Relaxed crystal structures

CoAuO2 (R-3m), relaxed in r2SCAN:
{"group": "R-3m", "cell": {"a": 2.883, "c": 18.253}, "sites": [["Au", "3a", 0, 0, 0], ["Co", "3b", 0, 0, 0.5], ["O", "6c", 0, 0, 0.1148]]}
